Relaxed structures from a DFT study of Ti(cyclo[CCHCHCHCH]) adsorbed on Si-terminated C49-TiSi2(021) (axes a < c < b)

They can include metastable forms and reference structures, such as a clean host or a free molecule. Learned potentials proposed many of the starting structures, and made any amorphous part.

A slab (C5H4Si60Ti31), relaxed in rev-vdW-DF2 with the first 50 atoms held:
100
Lattice="11.7086 0 0 -1.6479 11.592 0 0 0 25" pbc="T T F"
Si 1.822 2.099 6
Si 10.859 4.418 6
Si 8.188 6.736 6
Si 5.517 9.055 6
Si 2.845 11.373 6
Si 8.806 2.053 6.371
Si 6.135 4.371 6.371
Si 3.464 6.689 6.371
Si 0.793 9.008 6.371
Si 9.83 11.326 6.371
Ti 7.108 0.096 7.026
Ti 4.437 2.414 7.026
Ti 1.766 4.732 7.026
Ti -0.906 7.051 7.026
Ti 8.132 9.369 7.026
Ti 11.299 2.226 7.299
Ti 8.627 4.544 7.299
Ti 5.956 6.863 7.299
Ti 3.285 9.181 7.299
Ti 0.614 11.499 7.299
Si 9.6 0.269 7.954
Si 6.929 2.587 7.954
Si 4.258 4.906 7.954
Si 1.586 7.224 7.954
Si -1.085 9.543 7.954
Si 4.876 0.222 8.325
Si 2.205 2.541 8.325
Si -0.466 4.859 8.325
Si 8.571 7.177 8.325
Si 5.9 9.496 8.325
Si 0.732 0.844 9.162
Si 9.77 3.162 9.162
Si 7.098 5.481 9.162
Si 4.427 7.799 9.162
Si 1.756 10.117 9.162
Si 7.717 0.797 9.533
Si 5.045 3.115 9.533
Si 2.374 5.434 9.533
Si -0.297 7.752 9.533
Si 8.74 10.07 9.533
Ti 3.347 1.158 10.188
Ti 0.676 3.477 10.188
Ti 9.713 5.795 10.188
Ti 7.042 8.114 10.188
Ti 4.371 10.432 10.188
Ti 10.209 0.97 10.46
Ti 7.538 3.289 10.46
Ti 4.866 5.607 10.46
Ti 2.195 7.926 10.46
Ti -0.476 10.244 10.46
Si 5.841 1.341 11.132
Si 3.169 3.657 11.131
Si 0.508 5.966 11.127
Si 9.532 8.286 11.115
Si 6.856 10.613 11.155
Si 1.141 1.323 11.528
Si 10.194 3.629 11.513
Si 7.505 5.947 11.498
Si 4.812 8.241 11.487
Si 2.155 10.606 11.499
Si 8.714 1.949 12.319
Si 6.04 4.26 12.329
Si 3.369 6.568 12.334
Si 0.703 8.893 12.302
Si 9.731 11.222 12.338
Si 7.654 8.8 12.747
Si 3.917 1.837 12.788
Si 1.254 4.138 12.805
Si 10.326 6.454 12.767
Si 4.922 11.123 12.848
Ti 8.593 4.508 13.317
Ti 5.933 6.8 13.344
Ti 3.184 9.128 13.282
Ti 11.251 2.15 13.387
Ti 0.562 11.439 13.354
Ti 10.222 8.966 13.523
Ti 6.456 2.058 13.606
Ti 3.792 4.368 13.605
Ti 1.126 6.687 13.601
Ti 7.445 11.378 13.587
Si 4.735 0.169 14.366
Si 2.134 2.46 14.368
Si -0.549 4.765 14.359
Si 8.551 6.932 14.395
Si 5.505 9.249 14.364
Si 8.887 2.224 14.628
Si 6.237 4.481 14.645
Si 3.574 6.822 14.648
Si 0.883 9.1 14.628
Si 9.862 11.286 14.698
Ti 8.013 9.211 15.275
H 8.189 0.111 16.161
C 6.003 9.515 16.152
C 6.761 10.691 16.503
H 6.241 7.389 16.857
C 6.562 8.427 16.912
C 7.782 10.312 17.416
C 7.654 8.919 17.664
H 8.522 10.972 17.863
H 8.295 8.329 18.317

A slab (C5H4Si60Ti31), relaxed in rev-vdW-DF2 with the first 50 atoms held:
100
Lattice="11.7086 0 0 -1.6479 11.592 0 0 0 25" pbc="T T F"
Si 1.822 2.099 6
Si 10.859 4.418 6
Si 8.188 6.736 6
Si 5.517 9.055 6
Si 2.845 11.373 6
Si 8.806 2.053 6.371
Si 6.135 4.371 6.371
Si 3.464 6.689 6.371
Si 0.793 9.008 6.371
Si 9.83 11.326 6.371
Ti 7.108 0.096 7.026
Ti 4.437 2.414 7.026
Ti 1.766 4.732 7.026
Ti -0.906 7.051 7.026
Ti 8.132 9.369 7.026
Ti 11.299 2.226 7.299
Ti 8.627 4.544 7.299
Ti 5.956 6.863 7.299
Ti 3.285 9.181 7.299
Ti 0.614 11.499 7.299
Si 9.6 0.269 7.954
Si 6.929 2.587 7.954
Si 4.258 4.906 7.954
Si 1.586 7.224 7.954
Si -1.085 9.543 7.954
Si 4.876 0.222 8.325
Si 2.205 2.541 8.325
Si -0.466 4.859 8.325
Si 8.571 7.177 8.325
Si 5.9 9.496 8.325
Si 0.732 0.844 9.162
Si 9.77 3.162 9.162
Si 7.098 5.481 9.162
Si 4.427 7.799 9.162
Si 1.756 10.117 9.162
Si 7.717 0.797 9.533
Si 5.045 3.115 9.533
Si 2.374 5.434 9.533
Si -0.297 7.752 9.533
Si 8.74 10.07 9.533
Ti 3.347 1.158 10.188
Ti 0.676 3.477 10.188
Ti 9.713 5.795 10.188
Ti 7.042 8.114 10.188
Ti 4.371 10.432 10.188
Ti 10.209 0.97 10.46
Ti 7.538 3.289 10.46
Ti 4.866 5.607 10.46
Ti 2.195 7.926 10.46
Ti -0.476 10.244 10.46
Si 5.845 1.334 11.136
Si 9.535 8.293 11.137
Si 6.869 10.613 11.141
Si 3.171 3.651 11.153
Si 0.497 5.972 11.152
Si 1.137 1.31 11.503
Si 10.173 3.629 11.503
Si 7.495 5.952 11.483
Si 4.827 8.26 11.524
Si 2.166 10.577 11.483
Si 8.707 1.943 12.321
Si 6.002 4.26 12.319
Si 0.701 8.86 12.318
Si 9.735 11.213 12.321
Si 3.352 6.561 12.371
Si 1.269 4.161 12.717
Si 3.947 1.83 12.78
Si 10.293 6.484 12.78
Si 7.625 8.801 12.813
Si 4.969 11.107 12.813
Ti 11.255 2.177 13.336
Ti 8.534 4.516 13.284
Ti 5.968 6.801 13.335
Ti 3.222 9.185 13.333
Ti 0.598 11.403 13.284
Ti 6.461 2.069 13.607
Ti 3.777 4.352 13.626
Ti 1.106 6.671 13.627
Ti 10.176 9.006 13.607
Ti 7.51 11.351 13.627
Si 4.803 0.14 14.347
Si 8.5 7.094 14.348
Si 2.071 2.1 14.392
Si 10.823 4.664 14.393
Si 5.847 9.436 14.405
Si 8.893 2.206 14.632
Si 6.246 4.493 14.623
Si 0.898 9.137 14.622
Si 9.97 11.434 14.632
Si 3.807 7.09 14.698
Ti 1.354 4.261 15.248
C 2.84 5.987 15.887
H 4.257 4.281 16.323
H 0.944 7.146 16.306
C 3.278 4.738 16.467
C 1.536 6.244 16.456
C 2.289 4.279 17.384
C 1.218 5.205 17.377
H 2.359 3.376 17.987
H 0.309 5.148 17.972

A slab (C5H4Si60Ti31), relaxed in rev-vdW-DF2 with the first 50 atoms held:
100
Lattice="11.7086 0 0 -1.6479 11.592 0 0 0 25" pbc="T T F"
Si 1.822 2.099 6
Si 10.859 4.418 6
Si 8.188 6.736 6
Si 5.517 9.055 6
Si 2.845 11.373 6
Si 8.806 2.053 6.371
Si 6.135 4.371 6.371
Si 3.464 6.689 6.371
Si 0.793 9.008 6.371
Si 9.83 11.326 6.371
Ti 7.108 0.096 7.026
Ti 4.437 2.414 7.026
Ti 1.766 4.732 7.026
Ti -0.906 7.051 7.026
Ti 8.132 9.369 7.026
Ti 11.299 2.226 7.299
Ti 8.627 4.544 7.299
Ti 5.956 6.863 7.299
Ti 3.285 9.181 7.299
Ti 0.614 11.499 7.299
Si 9.6 0.269 7.954
Si 6.929 2.587 7.954
Si 4.258 4.906 7.954
Si 1.586 7.224 7.954
Si -1.085 9.543 7.954
Si 4.876 0.222 8.325
Si 2.205 2.541 8.325
Si -0.466 4.859 8.325
Si 8.571 7.177 8.325
Si 5.9 9.496 8.325
Si 0.732 0.844 9.162
Si 9.77 3.162 9.162
Si 7.098 5.481 9.162
Si 4.427 7.799 9.162
Si 1.756 10.117 9.162
Si 7.717 0.797 9.533
Si 5.045 3.115 9.533
Si 2.374 5.434 9.533
Si -0.297 7.752 9.533
Si 8.74 10.07 9.533
Ti 3.347 1.158 10.188
Ti 0.676 3.477 10.188
Ti 9.713 5.795 10.188
Ti 7.042 8.114 10.188
Ti 4.371 10.432 10.188
Ti 10.209 0.97 10.46
Ti 7.538 3.289 10.46
Ti 4.866 5.607 10.46
Ti 2.195 7.926 10.46
Ti -0.476 10.244 10.46
Si 5.834 1.338 11.124
Si 3.167 3.661 11.132
Si 0.499 5.972 11.138
Si 9.545 8.288 11.132
Si 6.87 10.601 11.124
Si 1.135 1.328 11.517
Si 10.171 3.625 11.537
Si 7.521 5.948 11.517
Si 4.832 8.27 11.511
Si 2.165 10.585 11.511
Si 8.699 1.929 12.322
Si 6.038 4.267 12.314
Si 3.369 6.586 12.332
Si 0.704 8.9 12.332
Si 9.74 11.215 12.314
Si 4.969 11.121 12.746
Si 3.921 1.851 12.792
Si 1.243 4.142 12.813
Si 10.292 6.451 12.813
Si 7.647 8.779 12.791
Ti 5.923 6.811 13.329
Ti 0.568 11.459 13.329
Ti 11.233 2.161 13.385
Ti 8.572 4.471 13.384
Ti 3.249 9.139 13.366
Ti 6.454 2.085 13.53
Ti 7.522 11.32 13.53
Ti 3.79 4.37 13.607
Ti 1.119 6.686 13.616
Ti 10.159 9.005 13.607
Si 4.656 0.121 14.377
Si 2.118 2.442 14.358
Si -0.538 4.777 14.39
Si 8.486 7.079 14.36
Si 5.829 9.261 14.376
Si 6.213 4.48 14.632
Si 3.56 6.793 14.65
Si 0.881 9.118 14.65
Si 9.929 11.418 14.632
Si 8.863 2.116 14.805
Ti 5.322 11.527 15.345
C 8.302 1.459 16.492
H 6.345 2.538 16.749
H 7.984 11.253 16.749
C 8.675 0.144 16.937
C 6.951 1.655 16.938
C 6.512 0.49 17.624
C 5.932 11.147 17.623
H 5.534 0.348 18.077
H 5.919 10.157 18.073

A slab (C5H4Si60Ti31), relaxed in rev-vdW-DF2 with the first 50 atoms held:
100
Lattice="11.7086 0 0 -1.6479 11.592 0 0 0 25" pbc="T T F"
Si 1.822 2.099 6
Si 10.859 4.418 6
Si 8.188 6.736 6
Si 5.517 9.055 6
Si 2.845 11.373 6
Si 8.806 2.053 6.371
Si 6.135 4.371 6.371
Si 3.464 6.689 6.371
Si 0.793 9.008 6.371
Si 9.83 11.326 6.371
Ti 7.108 0.096 7.026
Ti 4.437 2.414 7.026
Ti 1.766 4.732 7.026
Ti -0.906 7.051 7.026
Ti 8.132 9.369 7.026
Ti 11.299 2.226 7.299
Ti 8.627 4.544 7.299
Ti 5.956 6.863 7.299
Ti 3.285 9.181 7.299
Ti 0.614 11.499 7.299
Si 9.6 0.269 7.954
Si 6.929 2.587 7.954
Si 4.258 4.906 7.954
Si 1.586 7.224 7.954
Si -1.085 9.543 7.954
Si 4.876 0.222 8.325
Si 2.205 2.541 8.325
Si -0.466 4.859 8.325
Si 8.571 7.177 8.325
Si 5.9 9.496 8.325
Si 0.732 0.844 9.162
Si 9.77 3.162 9.162
Si 7.098 5.481 9.162
Si 4.427 7.799 9.162
Si 1.756 10.117 9.162
Si 7.717 0.797 9.533
Si 5.045 3.115 9.533
Si 2.374 5.434 9.533
Si -0.297 7.752 9.533
Si 8.74 10.07 9.533
Ti 3.347 1.158 10.188
Ti 0.676 3.477 10.188
Ti 9.713 5.795 10.188
Ti 7.042 8.114 10.188
Ti 4.371 10.432 10.188
Ti 10.209 0.97 10.46
Ti 7.538 3.289 10.46
Ti 4.866 5.607 10.46
Ti 2.195 7.926 10.46
Ti -0.476 10.244 10.46
Si 5.839 1.343 11.146
Si 3.174 3.65 11.143
Si 0.501 5.977 11.14
Si 9.544 8.291 11.139
Si 6.869 10.611 11.137
Si 1.177 1.281 11.489
Si 10.13 3.626 11.462
Si 7.491 5.961 11.501
Si 4.846 8.285 11.513
Si 2.183 10.597 11.514
Si 6.016 4.255 12.317
Si 3.379 6.588 12.318
Si 0.703 8.909 12.318
Si 8.711 1.935 12.357
Si 9.748 11.213 12.365
Si 3.921 1.819 12.849
Si 1.258 4.174 12.804
Si 10.279 6.484 12.839
Si 7.62 8.785 12.805
Si 4.962 11.113 12.812
Ti 11.256 2.166 13.184
Ti 8.536 4.507 13.287
Ti 5.909 6.818 13.336
Ti 3.251 9.139 13.341
Ti 0.592 11.431 13.345
Ti 6.487 2.059 13.626
Ti 3.77 4.368 13.605
Ti 1.135 6.712 13.567
Ti 10.153 8.998 13.602
Ti 7.505 11.323 13.608
Si 2.036 2.416 14.34
Si 11.011 4.599 14.272
Si 4.827 0.129 14.373
Si 8.464 7.09 14.363
Si 5.828 9.422 14.36
Si 6.208 4.471 14.628
Si 3.547 6.785 14.632
Si 0.879 9.092 14.637
Si 8.998 2.201 14.694
Si 9.97 11.401 14.732
Ti -0.229 2.182 15.816
C -0.396 4.424 16.117
H 1.841 4.367 16.371
C 0.862 4.046 16.714
H 9.216 3.982 16.827
C 10.286 3.83 16.947
C 0.608 3.2 17.823
C 10.91 3.068 17.966
H 1.362 2.731 18.452
H 10.398 2.488 18.732
